Relaxed structures: amorphous SiO2/HfO2 with an oxide layer of 75% Be and 25% Al

Each slab has the added oxide between SiO2 below and HfO2 above. Learned potentials melted, quenched and relaxed it. DFT then relaxed only its middle, for up to 12 steps.

A slab (Al2Be6Hf24O105Si24), relaxed in r2SCAN:
161
Lattice="10.5 0 0 0 10.5 0 0 0 28" pbc="T T F"
O 0.076 7.246 5.248
O 2.615 6.814 5.424
O 3.907 4.44 5.829
O 7.717 6.801 5.777
O 5.443 2.107 5.915
O 1.752 9.341 5.89
O 6.523 4.466 5.965
Si 1.427 7.761 6
O 3.986 0.092 6.074
O 5.176 6.732 6.066
Si 9.23 7.217 6.177
Si 3.738 6.014 6.256
O 6.92 10.473 6.26
Si 5.208 3.607 6.391
O 9.103 8.836 6.363
Si 6.545 5.991 6.533
Si 5.449 0.635 6.594
Si 2.524 10.424 6.822
O 1.488 1.186 7.047
Si 8.323 10.082 7.031
O 9.348 0.839 7.233
O 9.539 5.99 7.221
O 10.342 3.313 7.261
O 1.266 7.563 7.616
Si 0.108 1.765 7.742
O 3.376 6.123 7.841
O 5.057 3.62 8.008
Si 10.142 4.735 8.042
O 5.37 0.556 8.213
O 6.45 5.825 8.184
O 2.964 9.984 8.34
O 7.96 9.428 8.457
Si 2.001 6.512 8.612
O 1.083 5.178 8.652
Si 5.653 4.68 9.071
Si 4.172 0.146 9.219
O 9.153 4.337 9.232
O 0.616 1.911 9.29
O 9.591 7.532 9.683
Si 8.797 9.004 9.795
O 3.223 1.25 10.013
O 6.678 3.82 9.974
O 4.65 5.417 10.128
O 2.479 6.984 10.084
O 9.773 10.204 10.224
Si 1.843 2.019 10.32
O 4.8 9.759 10.374
Si 8.185 4.15 10.504
O 2.456 3.488 10.651
Si 3.749 6.464 10.951
O 7.885 8.393 11.042
Si 8.863 7.04 11.121
O 8.063 5.639 11.157
Be 10.023 0.606 11.37
O 8.734 2.954 11.42
O 0.901 1.552 11.719
O 4.482 7.636 11.716
Si 4.579 9.248 11.901
Si 2.937 3.94 12.134
O 3.16 5.563 12.236
O 9.925 6.978 12.295
Be 8.121 1.948 12.375
O 9.054 0.606 12.618
O 3.198 9.856 12.585
O 4.219 3.134 12.668
O 6.745 2.025 12.92
O 1.526 3.814 12.917
O 5.773 9.627 12.857
Be 0.386 7.788 13.017
Si 0.973 2.356 13.252
O 1.809 7.493 13.528
O 0.296 9.338 13.49
Si 5.467 2.611 13.638
Be 2.463 6.154 13.698
Si 9.315 10 13.824
Be 1.871 8.97 13.914
Al 3.286 0.443 13.97
O 8.253 8.84 14.007
O 2.063 1.604 14.104
Be 5.824 10.371 14.134
O 10.168 2.484 14.181
O 4.855 1.172 14.279
O 5.859 3.749 14.692
O 2.543 5.269 14.881
O 2.598 9.744 15.083
Al 7.134 8.139 15.156
O 9.406 0.338 15.255
O 6.264 6.643 15.278
O 6.017 9.559 15.443
Si 10.056 1.959 15.748
Hf 5.806 4.959 16.245
O 8.706 2.612 16.474
O 0.551 3.303 16.514
O 8.176 8.223 16.633
O 4.066 3.635 16.674
Hf 2.473 4.874 16.732
O 0.516 0.957 16.809
O 4.139 6.106 16.883
O 4.076 0.927 16.969
O 7.727 5.412 17.027
O 0.548 5.876 16.98
Hf 2.345 10.206 17.049
O 7.56 0.327 17.303
Hf 9.497 4.559 17.256
O 0.833 8.861 17.308
Hf 9.366 9.832 17.356
Hf 5.632 10.086 17.354
O 3.732 8.965 17.702
O 6.192 3.275 17.943
Hf 4.29 2.453 18.28
Hf 7.714 2.032 18.396
Hf 7.679 7.125 18.35
O 6.082 8.449 18.392
Hf 0.762 2.22 18.526
O 2.38 3.401 18.523
Hf 0.526 7.239 18.469
Hf 4.328 7.217 18.491
O 9.463 3.315 18.803
O 2.399 6.371 18.843
O 9.306 8.447 18.806
O 2.204 0.731 18.874
O 9.504 0.737 18.903
O 5.815 0.945 18.947
O 9.417 5.949 18.904
O 5.937 6.012 18.929
O 0.657 1.976 20.581
O 4.148 1.976 20.58
O 7.654 1.971 20.578
O 0.66 7.223 20.561
O 4.143 7.224 20.563
O 7.654 7.218 20.559
O 0.655 4.694 20.773
O 4.155 4.695 20.773
O 7.655 4.689 20.764
O 0.658 9.948 20.763
O 4.154 9.948 20.763
O 7.655 9.944 20.757
Hf 5.906 5.806 21.047
Hf 9.405 5.805 21.047
Hf 2.405 0.567 21.061
Hf 5.906 0.561 21.056
Hf 9.407 0.561 21.056
Hf 2.405 5.811 21.052
Hf 0.657 8.471 22.148
Hf 4.154 8.473 22.149
Hf 7.656 8.47 22.143
Hf 0.655 3.224 22.168
Hf 4.155 3.225 22.167
Hf 7.655 3.222 22.164
O 2.404 1.929 22.543
O 5.905 1.926 22.533
O 9.405 1.924 22.536
O 2.404 7.179 22.527
O 5.903 7.177 22.514
O 9.406 7.174 22.515
O 2.405 4.373 22.586
O 5.908 4.371 22.586
O 9.402 4.369 22.585
O 2.405 9.621 22.58
O 5.907 9.617 22.575
O 9.404 9.614 22.573

A slab (Al2Be6Hf24O105Si24), relaxed in r2SCAN:
161
Lattice="10.5 0 0 0 10.5 0 0 0 28" pbc="T T F"
O 3.533 9.895 5.297
O 1.272 0.677 5.385
O 3.287 2.171 5.352
O 3.229 7.18 5.646
O 9.991 2.781 5.739
Si 2.821 0.724 5.899
O 2.45 4.68 5.863
O 5.011 3.895 6.04
O 9.232 0.253 6.088
Si 0.002 1.269 6.146
O 7.404 2.807 6.196
Si 3.462 3.5 6.259
Si 3.416 8.642 6.327
Si 2.376 6.126 6.557
Si 8.826 3.444 6.667
O 0.836 6.633 6.719
O 8.62 5.064 6.766
Si 6.089 3.212 7.043
O 1.993 8.897 7.123
O 7.237 9.408 7.214
O 4.726 8.61 7.26
Si 8.752 9.887 7.388
O 3.221 0.674 7.506
O 6.768 6.92 7.46
Si 0.744 7.982 7.649
O 9.786 8.64 7.561
O 0.48 1.343 7.706
O 5.498 1.942 7.866
O 3.233 3.182 7.858
Si 7.53 5.58 7.882
Si 6.188 8.374 7.878
O 6.457 4.384 8.095
O 3.021 6.167 8.072
O 9.069 2.975 8.209
Si 3.953 1.817 8.408
O 8.807 0.345 8.707
Si 9.789 1.639 8.766
O 1.091 7.549 9.178
O 8.16 5.741 9.404
Si 2.612 7.023 9.399
O 6.118 8.787 9.401
O 4.503 0.316 9.609
O 3.478 8.354 9.716
O 4.114 2.508 10.121
Si 4.728 9.268 10.055
O 10.231 1.762 10.298
Be 5.216 1.413 10.418
O 2.849 6.043 10.607
Si 7.603 5.977 10.937
O 6.162 6.658 10.862
O 1.791 2.857 11.34
O 6.162 1.293 11.527
Si 0.585 1.8 11.648
Si 3.369 2.88 11.585
O 5.166 9.155 11.63
O 8.689 6.947 11.744
O 7.461 4.671 11.937
Be 5.625 7.516 11.987
O 8.09 9.544 12.033
O 1.338 0.399 12.089
O 3.897 4.295 12.106
Si 3.232 5.783 12.126
Al 6.537 10.214 12.16
O 3.781 1.763 12.747
O 4.382 6.796 12.772
Si 8.227 8.113 12.757
Be 5.548 1.792 12.968
O 10.311 2.246 12.969
O 1.949 5.925 13.001
O 6.672 7.739 13.234
Si 7.185 4.183 13.47
O 6.145 2.996 13.593
O 6.07 0.321 13.779
Hf 2.223 0.535 13.816
O 9.207 8.351 14.068
O 8.597 3.84 14.17
Be 2.06 5.751 14.439
O 3.721 9.881 14.375
O 6.563 5.35 14.508
Hf 5.237 6.685 14.624
Hf 9.693 2.433 14.843
O 9.335 0.456 14.865
O 1.091 9.59 14.935
Si 5.204 10.09 14.915
Si 9.931 9.468 14.993
O 1.502 1.934 15.114
O 3.555 5.48 15.076
O 0.764 5.506 15.169
O 5.81 8.646 15.408
Be 3.411 4.317 16.05
O 5.362 0.465 16.287
O 7.973 2.455 16.391
O 4.177 3.106 16.608
Si 0.731 4.942 16.62
O 9.88 8.921 16.575
O 10.142 3.689 16.802
O 2.789 7.595 16.769
O 2.929 0.159 16.923
Al 6.801 1.299 16.909
O 2.083 4.085 16.905
O 5.526 6.612 16.883
O 8.005 6.756 17.049
Hf 2.045 2.003 17.068
Be 6.788 5.738 17.14
Hf 7.001 8.504 17.125
Hf 1.585 9.095 17.111
O 7.767 10.355 17.129
O 0.517 0.849 17.599
O 0.587 6.071 17.744
O 6.607 4.353 17.824
Hf 8.531 3.498 18.066
Hf 4.054 7.192 18.227
O 5.481 8.836 18.312
Hf 4.393 0.115 18.36
O 5.851 1.671 18.403
Hf 4.825 3.508 18.426
Hf 9.466 10.375 18.379
Hf 9.578 7.081 18.45
O 0.38 8.789 18.728
O 3.236 1.893 18.84
O 3.735 5.274 18.767
O 8.584 1.718 18.924
O 8.258 8.679 18.895
O 3.061 8.968 18.88
O 8.704 5.305 18.982
O 4.401 0.048 20.525
O 9.652 0.038 20.539
O 4.402 3.545 20.525
O 9.654 3.539 20.541
O 4.403 7.046 20.521
O 9.654 7.042 20.542
O 1.874 0.042 20.72
O 7.126 0.051 20.732
O 1.877 3.545 20.723
O 7.128 3.548 20.73
O 1.874 7.045 20.719
O 7.13 7.049 20.73
Hf 2.993 1.794 21.006
Hf 8.245 1.798 21.026
Hf 2.992 5.297 21.006
Hf 8.245 5.297 21.026
Hf 2.992 8.794 21.004
Hf 8.244 8.8 21.024
Hf 0.412 0.04 22.119
Hf 5.653 0.05 22.113
Hf 0.414 3.541 22.121
Hf 5.654 3.549 22.113
Hf 0.412 7.042 22.12
Hf 5.654 7.049 22.11
O 1.564 1.791 22.538
O 4.363 1.801 22.482
O 6.805 1.801 22.548
O 9.622 1.791 22.494
O 1.56 5.296 22.538
O 4.362 5.302 22.48
O 6.802 5.299 22.543
O 9.617 5.29 22.499
O 1.561 8.789 22.538
O 4.362 8.799 22.478
O 6.802 8.801 22.544
O 9.617 8.798 22.498

A slab (Al2Be6Hf24O105Si24), relaxed in r2SCAN:
161
Lattice="10.5 0 0 0 10.5 0 0 0 28" pbc="T T F"
O 6.418 1.572 5.363
O 6.151 4.342 5.389
O 4.098 6.416 5.364
O 1.29 6.825 5.408
O 8.534 3.008 5.536
O 9.166 7.465 5.508
O 7.341 9.453 5.67
O 0.769 2.7 5.935
Si 6.956 3.012 5.932
O 6.619 6.899 5.94
O 4.811 10.078 5.928
O 10.021 4.987 5.998
Si 5.498 5.743 5.996
Si 6.309 0.128 6.122
Si 10.364 6.546 6.138
Si 2.75 7.057 6.103
Si 7.791 7.989 6.223
Si 9.867 3.431 6.343
O 2.774 8.665 6.334
O 2.642 0.963 6.393
Si 3.431 10.082 6.757
Si 2.055 2.389 6.891
O 3.116 3.634 6.911
O 5.06 5.32 7.503
O 2.64 6.227 7.497
O 6.863 2.955 7.565
O 6.517 0.387 7.707
O 10.346 6.828 7.749
O 8.091 8.083 7.83
O 9.66 3.035 7.918
Si 3.524 4.917 7.856
O 1.585 2.335 8.449
O 3.594 10.123 8.363
Si 6.589 1.735 8.593
Si 9.029 7.041 8.669
O 8.13 5.674 8.843
Si 0.11 2.634 9.194
O 3.464 4.492 9.377
O 5.241 1.766 9.476
O 7.64 2.746 9.69
O 1.331 9.426 9.684
Si 8.46 4.242 9.759
Si 2.925 9.778 9.855
O 10.1 3.966 10.017
O 9.69 7.602 10.013
O 10.157 1.393 10.119
O 3.224 0.673 10.69
Si 0.267 8.625 10.669
O 3.478 8.534 10.792
Si 4.424 1.74 10.874
Si 3.919 4.812 10.89
O 5.436 5.389 11.005
O 8.084 4.999 11.135
O 2.897 5.939 11.371
O 9.756 9.656 11.352
O 3.97 3.238 11.461
Si 9.646 0.754 11.561
O 1.159 7.841 11.768
O 8.057 0.988 11.915
Si 6.753 5.368 11.931
Si 2.752 7.484 11.897
O 5.42 1.368 12.097
O 7.06 6.801 12.704
Si 6.757 0.691 12.848
O 0.098 1.169 12.753
O 6.793 4.139 12.983
O 6.472 9.641 13.104
O 3.268 7.545 13.408
Be 8.452 6.72 13.476
Be 8.191 4.15 13.717
O 4.275 4.995 13.72
O 9.117 5.438 13.74
Hf 4.992 3.202 13.777
Al 6.617 8.149 13.904
Be 0.465 0.409 13.987
O 6.668 1.554 14.195
O 3.32 2.353 14.348
O 8.388 7.982 14.408
Al 3.998 6.45 14.628
O 0.071 9.546 14.601
O 1.055 3.839 14.67
O 8.623 3.29 14.861
O 5.521 7.376 15.006
O 1.149 1.153 15.159
Si 1.952 2.605 15.16
Be 7.314 2.51 15.319
Si 9.704 8.421 15.333
O 5.998 3.616 15.394
Hf 10.005 4.812 15.483
O 10.392 7.062 15.854
O 3.628 6.165 16.411
O 2.152 2.832 16.741
O 9.372 9.282 16.71
O 7.098 1.871 16.828
O 8.635 5.189 16.812
O 6.756 9.1 16.828
Hf 0.2 0.41 16.887
O 9.852 2.099 17.028
O 4.204 9.18 16.994
O 4.521 1.918 17.121
Hf 5.454 7.445 17.155
Hf 5.646 0.253 17.423
Hf 5.729 3.591 17.352
O 0.767 5.31 17.379
O 6.101 5.561 17.391
Be 0.247 6.87 17.59
O 1.832 0.274 18.021
O 1.642 7.525 18.145
Hf 2.735 5.617 18.252
Hf 8.415 2.049 18.448
Hf 2.957 2.168 18.418
Be 0.472 4.127 18.355
Hf 8.181 9.028 18.428
Hf 7.894 5.6 18.523
Hf 2.918 9.045 18.493
O 4.222 3.939 18.724
O 9.522 7.22 18.692
O 6.931 7.453 18.697
O 9.629 0.233 18.828
O 7.069 0.276 18.804
O 7.099 3.634 18.787
O 4.15 7.264 18.845
O 4.267 0.264 18.983
O 1.796 3.813 19.02
O 9.606 3.815 18.973
O 3.145 2.045 20.559
O 8.395 2.045 20.562
O 3.145 5.547 20.56
O 8.395 5.546 20.562
O 3.146 9.045 20.559
O 8.396 9.043 20.561
O 0.423 2.042 20.762
O 5.674 2.044 20.757
O 0.423 5.542 20.76
O 5.674 5.543 20.756
O 0.424 9.043 20.759
O 5.673 9.045 20.756
Hf 4.563 0.295 21.044
Hf 9.812 0.29 21.047
Hf 4.562 3.795 21.043
Hf 9.811 3.791 21.048
Hf 4.561 7.294 21.042
Hf 9.811 7.292 21.047
Hf 1.899 2.042 22.147
Hf 7.148 2.043 22.147
Hf 1.899 5.541 22.147
Hf 7.148 5.543 22.147
Hf 1.9 9.041 22.146
Hf 7.147 9.043 22.146
O 3.196 0.294 22.516
O 8.444 0.292 22.519
O 3.194 3.794 22.515
O 8.444 3.795 22.521
O 3.195 7.294 22.518
O 8.444 7.294 22.521
O 0.754 0.291 22.572
O 6.003 0.295 22.569
O 0.753 3.792 22.575
O 6.003 3.795 22.57
O 0.755 7.292 22.572
O 6.003 7.295 22.569

A slab (Al2Be6Hf24O105Si24), relaxed in r2SCAN:
161
Lattice="10.5 0 0 0 10.5 0 0 0 28" pbc="T T F"
O 2.559 4.74 5.321
O 4.433 6.752 5.335
O 5.259 4.156 5.391
O 10.474 4.151 5.658
Si 4.066 5.213 5.769
O 2.59 8.597 5.767
O 5.133 9.379 5.831
O 5.955 1.586 5.875
O 10.284 9.016 6.046
O 7.864 3.404 6.068
Si 4.122 8.143 6.174
Si 6.244 3.152 6.255
Si 1.242 4.993 6.273
O 0.971 6.608 6.304
O 7.634 10.082 6.332
Si 6.064 0.06 6.489
Si 1.165 8.214 6.475
Si 9.262 3.897 6.733
Si 8.955 9.348 6.971
O 3.843 5.244 7.368
O 9.126 5.378 7.375
O 8.441 7.936 7.545
O 5.896 3.523 7.801
O 1.379 4.453 7.824
O 4.256 7.725 7.772
O 9.848 2.943 7.947
O 5.434 0.229 7.989
O 1.408 8.662 8.008
O 6.817 6.023 8.149
Si 8.358 6.497 8.225
O 9.446 10.3 8.185
Si 3.867 6.323 8.562
Si 0.545 3.571 8.922
Si 6.134 4.733 8.862
Si 5.639 0.889 9.435
O 2.489 6.646 9.357
O 7.279 1.133 9.479
O 1.748 2.515 9.464
O 4.849 5.506 9.533
Si 1.771 8.129 9.492
Si 8.702 0.324 9.566
O 4.541 2.105 9.658
O 8.978 6.586 9.753
O 2.946 9.088 10.019
O 10.376 4.252 10.143
O 6.9 4.323 10.231
Si 3.049 2.23 10.411
O 0.479 8.141 10.417
O 8.363 9.418 10.429
O 5.27 10.266 10.53
O 9.669 1.15 10.578
Be 9.844 5.524 10.6
Be 9.504 7.888 10.579
Si 3.781 9.919 11.088
O 2.986 0.837 11.257
O 3.095 3.444 11.487
Si 6.396 4.473 11.776
O 4.966 5.158 12.147
O 10.279 5.801 12.051
O 8.816 7.816 12.125
Si 8.117 9.281 12.079
Si 9.74 1.3 12.209
O 6.365 2.944 12.35
O 3.982 9.06 12.425
Si 3.679 4.303 12.72
O 7.58 5.155 12.67
O 0.753 1.276 12.771
O 9.007 2.553 12.83
O 6.703 9.345 12.754
O 9.09 10.375 12.813
Be 0.879 5.326 12.953
Be 7.676 3.016 13.257
O 2.413 5.246 13.252
Hf 8.952 6.312 13.534
Be 5.574 2.708 13.745
O 1.619 9.436 13.816
O 5.245 1.135 13.904
Al 3.188 8.785 13.883
O 4.225 3.472 13.985
Si 1.244 0.475 14.087
Al 6.129 9.986 14.256
O 0.213 5.591 14.395
O 2.526 1.304 14.685
O 6.911 3.168 14.653
O 8.711 7.87 14.863
Si 4.063 1.055 15.008
O 3.378 7.413 14.981
O 4.205 9.845 15.035
O 7.431 0.265 15.131
O 0.109 0.443 15.228
Hf 1.919 6.031 15.316
O 6.218 8.449 15.386
O 7.902 5.469 15.489
Hf 9.008 9.835 15.511
Si 7.408 3.951 15.96
O 1.068 7.451 16.342
O 4.61 1.534 16.444
O 8.729 3.203 16.532
Hf 7.38 7.173 16.451
Hf 4.542 8.423 16.596
O 5.399 6.626 16.841
O 2.132 5.255 17.131
O 6.356 4.064 17.192
O 9.082 0.435 17.312
O 8.573 8.509 17.333
O 2.853 9.184 17.536
O 1.843 2.146 17.57
O 5.643 9.664 17.743
Hf 5.474 1.014 18.126
Hf 1.756 7.392 18.149
Hf 9.115 2.297 18.172
Hf 1.968 0.327 18.382
Hf 5.358 5.361 18.422
Hf 2.068 3.819 18.514
O 0.657 9.098 18.688
Hf 9.326 9.624 18.749
O 3.98 3.897 18.795
O 10.352 3.851 18.77
O 7.139 6.4 18.807
O 7.299 1.662 18.914
O 3.658 6.774 18.87
O 3.717 1.061 19.034
O 0.131 6.462 19.004
O 0.098 1.085 19.065
Be 9.771 5.192 19.175
O 1.98 0.056 20.582
O 5.479 0.057 20.582
O 8.982 0.057 20.582
O 1.979 5.307 20.58
O 5.48 5.308 20.581
O 8.981 5.307 20.579
O 1.98 2.582 20.774
O 5.48 2.583 20.776
O 8.978 2.583 20.774
O 1.979 7.834 20.772
O 5.48 7.834 20.775
O 8.979 7.833 20.774
Hf 0.228 1.468 21.064
Hf 3.729 1.467 21.065
Hf 7.229 1.468 21.065
Hf 0.229 6.718 21.062
Hf 3.729 6.719 21.063
Hf 7.229 6.719 21.063
Hf 1.98 4.053 22.163
Hf 5.48 4.054 22.164
Hf 8.98 4.054 22.163
Hf 1.98 9.303 22.164
Hf 5.481 9.304 22.165
Hf 8.981 9.303 22.165
O 0.231 0.098 22.539
O 3.73 0.098 22.54
O 7.229 0.096 22.539
O 0.229 5.348 22.537
O 3.729 5.348 22.537
O 7.231 5.347 22.537
O 0.229 2.907 22.587
O 3.73 2.907 22.59
O 7.229 2.906 22.592
O 0.23 8.156 22.588
O 3.729 8.156 22.589
O 7.23 8.155 22.591

A slab (Al2Be6Hf24O105Si24), relaxed in r2SCAN:
161
Lattice="10.5 0 0 0 10.5 0 0 0 28" pbc="T T F"
O 8.712 0.802 5.43
O 0.924 1.578 5.545
O 3.571 0.845 5.597
O 3.072 6.178 5.586
O 9.361 3.34 5.672
O 2.744 3.464 5.686
O 6.132 10.405 5.828
O 8.337 8.736 5.871
Si 9.87 1.815 6.01
O 0.664 5.128 5.993
Si 2.43 1.911 6.114
O 8.807 6.131 6.081
O 4.128 8.732 6.056
Si 2.249 4.91 6.234
Si 7.721 10.218 6.173
Si 9.651 4.77 6.416
Si 4.583 10.281 6.355
Si 3.612 7.319 6.642
Si 8.448 7.494 6.912
O 4.711 6.505 7.52
O 9.931 1.533 7.613
O 7.008 7.413 7.606
O 2.51 1.845 7.741
O 2.352 7.602 7.652
O 7.852 10.403 7.786
O 2.392 4.998 7.859
O 4.439 0.126 7.958
O 9.295 4.494 7.988
O 9.434 7.773 8.19
O 7.606 2.42 8.282
O 6.715 4.896 8.37
Si 6.062 6.389 8.381
Si 8.604 1.15 8.467
Si 7.96 3.932 8.741
Si 2.115 6.365 8.691
Si 3.667 1.329 8.76
O 4.771 2.489 9.136
O 0.663 6.325 9.375
Si 9.803 7.158 9.631
O 3.149 6.44 9.929
O 5.854 6.886 9.868
O 2.977 0.655 10.054
O 8.737 0.851 10.064
O 8.532 6.398 10.186
O 6.524 9.924 10.154
O 8.279 3.873 10.353
Al 6.077 8.371 10.638
Si 5.156 2.813 10.717
Si 7.348 0.556 10.882
O 10.11 8.182 10.885
O 6.449 1.888 10.982
O 5.315 4.318 11.201
Si 3.346 7.312 11.235
O 4.392 8.582 11.156
Be 7.874 6.713 11.485
Si 2.838 1.169 11.58
O 2.035 8.142 11.651
O 1.4 1.841 11.756
O 4.018 2.257 11.77
Si 8.624 4.033 11.921
O 7.13 7.976 11.99
O 10.223 3.878 12.172
Si 0.52 8.244 12.21
Be 4.698 4.95 12.416
O 3.93 6.359 12.426
O 7.581 0.244 12.5
Be 4.199 9.371 12.463
O 8.153 5.58 12.591
O 3.113 10.43 12.608
Si 0.643 2.734 12.885
O 7.84 3.065 12.873
O 0.044 9.596 12.951
Be 7.422 1.692 13.222
O 0.554 7.011 13.313
O 10.153 1.678 13.639
O 4.884 8.874 13.736
O 1.74 3.364 13.85
Hf 7.276 9.026 13.832
O 4.833 4.678 13.974
Si 10.287 0.155 14.182
Si 7.949 6.223 14.16
O 8.676 7.665 14.209
O 6.431 6.808 14.345
O 6.536 1.643 14.476
Hf 4.406 6.781 14.493
O 3.77 1.455 14.605
O 2.642 8.093 14.56
Si 1.423 7.013 14.681
Hf 3.081 10.158 14.827
O 2.436 5.744 14.925
O 8.832 10.373 14.906
O 1.156 0.048 15.048
Hf 4.939 2.885 14.97
O 8.371 5.135 15.257
Al 2.023 4.067 15.397
O 6.511 9.501 15.639
O 0.514 7.186 15.998
O 0.519 3.955 16.247
Hf 7.215 1.012 16.256
O 3.461 3.539 16.295
O 4.775 6.971 16.546
O 3.845 9.837 16.643
O 8.565 2.331 16.74
Hf 9.238 4.168 16.737
O 5.674 2.321 16.815
Hf 6.209 8.414 17.325
O 0.908 10.074 17.765
O 7.581 10.131 17.794
Hf 0.81 6.821 17.887
O 2.185 5.449 17.956
O 7.525 7.216 17.981
Be 0.919 1.095 18.07
O 2.342 1.581 18.128
Hf 4.037 2.768 18.177
O 9.652 5.47 18.307
Hf 3.835 6.436 18.34
O 2.352 7.992 18.434
Hf 3.029 10.031 18.393
Hf 9.432 9.982 18.464
O 4.726 4.654 18.812
O 4.876 8.318 18.844
O 4.676 1.017 18.887
O 10.117 1.294 18.892
Be 8.685 6.688 18.863
O 9.897 8.039 18.882
O 3.54 2.958 20.491
O 8.794 2.976 20.49
O 3.545 6.447 20.496
O 8.797 6.475 20.489
O 3.539 9.97 20.5
O 8.791 9.964 20.498
O 0.816 2.969 20.692
O 6.069 2.967 20.678
O 0.824 6.47 20.689
O 6.07 6.463 20.68
O 0.818 9.966 20.704
O 6.064 9.968 20.694
Hf 4.948 1.218 20.98
Hf 10.205 1.219 20.983
Hf 4.949 4.713 20.974
Hf 10.204 4.721 20.976
Hf 4.956 8.213 20.978
Hf 10.204 8.216 20.987
Hf 2.288 2.965 22.079
Hf 7.533 2.971 22.07
Hf 2.288 6.461 22.081
Hf 7.538 6.466 22.071
Hf 2.289 9.965 22.088
Hf 7.536 9.969 22.078
O 8.824 1.225 22.444
O 8.825 4.726 22.441
O 3.58 8.209 22.444
O 1.137 1.219 22.513
O 3.578 1.218 22.456
O 6.386 1.224 22.503
O 1.135 4.719 22.508
O 3.578 4.704 22.45
O 6.383 4.718 22.5
O 1.14 8.211 22.518
O 6.389 8.214 22.502
O 8.828 8.217 22.454

A slab (Al2Be6Hf24O105Si24), relaxed in r2SCAN:
161
Lattice="10.5 0 0 0 10.5 0 0 0 28" pbc="T T F"
O 4.519 5.859 5.293
O 6.736 7.377 5.432
O 4.384 8.617 5.395
O 4.951 3.143 5.628
O 5.227 0.574 5.83
O 8.844 5.83 5.77
Si 5.155 7.275 5.816
O 8.979 3.137 5.969
O 2.621 10.382 6.082
O 0.638 4.596 6.227
Si 4.517 4.554 6.284
Si 4.161 9.939 6.301
Si 8.043 7.101 6.367
O 9.036 8.365 6.429
O 8.569 0.456 6.476
O 1.422 2.11 6.537
Si 9.541 4.578 6.486
Si 5.426 1.963 6.645
Si 8.461 1.982 6.991
O 3.075 4.313 6.977
Si 1.598 0.597 7.118
Si 1.624 3.633 7.091
O 6.899 2.22 7.21
Si 9.264 9.726 7.265
O 0.322 10.137 7.31
O 5.689 4.797 7.391
O 5.017 7.252 7.442
O 7.51 6.721 7.864
O 4.37 9.854 7.941
O 4.508 1.939 7.998
O 9.303 4.631 8.119
Si 6.006 6.187 8.163
O 9.339 2.092 8.372
O 2.257 0.732 8.596
O 1.1 3.578 8.644
O 8.564 9.489 8.733
Si 3.866 0.668 8.782
Si 10.008 3.449 9.004
O 5.793 5.998 9.727
O 6.611 8.485 10.116
Si 8.192 8.917 10.191
O 4.206 0.808 10.393
O 9.622 3.656 10.496
O 9.201 7.6 10.472
Si 5.637 7.313 10.635
O 4.041 7.595 10.617
O 1.379 6.934 11.055
O 2.16 9.378 11.185
Si 2.677 7.879 11.42
O 8.368 9.952 11.4
Si 10.353 7.25 11.538
Be 0.883 9.734 11.815
Si 4.156 0.7 12.004
Be 9.69 3.61 11.959
O 0.214 0.586 12.083
O 6.198 6.877 12.078
O 4.631 9.678 12.426
O 0.592 3.18 12.529
O 10.451 8.621 12.486
Be 9.334 10.371 12.452
O 9.93 6.122 12.63
O 2.681 1.162 12.721
O 8.369 3.742 12.809
O 5.222 1.573 12.896
Si 1.093 1.744 12.852
O 3.074 7.698 13.039
Si 6.691 7.129 13.556
Si 4.197 8.707 13.65
O 8.04 7.86 13.883
Be 9.488 8.484 13.889
O 9.367 10.119 14.111
Si 7.861 4.338 14.16
O 6.655 5.584 14.245
Si 10.317 5.986 14.208
O 5.426 7.847 14.323
O 1.248 5.327 14.375
O 0.884 1.479 14.477
Hf 5.738 1.731 14.78
O 3.682 9.693 14.807
O 9.144 5.072 14.899
O 10.373 7.516 14.911
O 7.011 3.228 15.019
O 7.15 0.382 15.221
Hf 2.425 0.625 15.28
O 3.746 2.193 15.26
Si 8.694 0.099 15.488
Be 5.507 5.672 15.468
O 4.114 5.135 15.591
Al 2.429 5.369 15.572
O 9.38 1.201 16.558
O 8.84 9.328 16.574
O 1.533 9.645 16.585
O 6.141 6.321 16.742
O 1.851 6.672 16.749
O 1.944 4.061 16.775
O 5.24 1.185 16.861
Hf 0.271 8.02 16.959
O 2.004 1.578 17.097
O 9.001 6.863 17.135
Hf 0.239 2.884 17.241
Hf 3.835 2.856 17.266
O 8.877 3.714 17.275
Hf 7.216 8.014 17.27
O 5.702 3.664 17.355
O 5.332 8.794 17.386
Al 7.297 3.161 17.861
Be 4.086 8.289 18.111
Hf 1.814 0.112 18.493
Hf 5.386 0.106 18.469
Hf 8.963 0.232 18.467
Hf 5.515 5.439 18.487
Hf 9.05 5.457 18.533
Hf 2.007 5.564 18.473
O 3.693 4.431 18.648
O 0.08 9.522 18.629
O 7.296 9.652 18.611
O 0.329 4.361 18.662
O 3.511 9.594 18.7
O 7.353 1.692 18.82
O 3.827 6.952 18.829
O 0.156 1.662 18.878
O 0.361 6.92 18.872
O 3.812 1.661 18.954
O 7.29 4.497 19.024
O 7.173 6.985 18.968
O 2.008 0.545 20.596
O 5.5 0.543 20.598
O 8.995 0.543 20.598
O 2.005 5.801 20.571
O 5.498 5.797 20.575
O 8.996 5.798 20.572
O 2.005 3.072 20.781
O 5.5 3.07 20.792
O 9.001 3.069 20.787
O 2.007 8.328 20.769
O 5.51 8.326 20.772
O 9.005 8.327 20.77
Hf 0.256 7.212 21.05
Hf 0.253 1.957 21.079
Hf 3.752 1.954 21.084
Hf 7.25 1.956 21.085
Hf 3.756 7.209 21.051
Hf 7.255 7.208 21.054
Hf 2.004 4.55 22.16
Hf 5.5 4.55 22.167
Hf 9.002 4.55 22.162
Hf 2.008 9.788 22.174
Hf 5.507 9.787 22.176
Hf 9.005 9.787 22.175
O 0.254 0.583 22.549
O 0.252 5.842 22.521
O 3.75 5.841 22.529
O 7.25 5.842 22.53
O 3.754 0.582 22.558
O 7.25 0.584 22.559
O 0.254 3.402 22.596
O 3.749 3.399 22.604
O 7.253 3.402 22.602
O 0.257 8.639 22.588
O 3.758 8.638 22.588
O 7.259 8.639 22.593
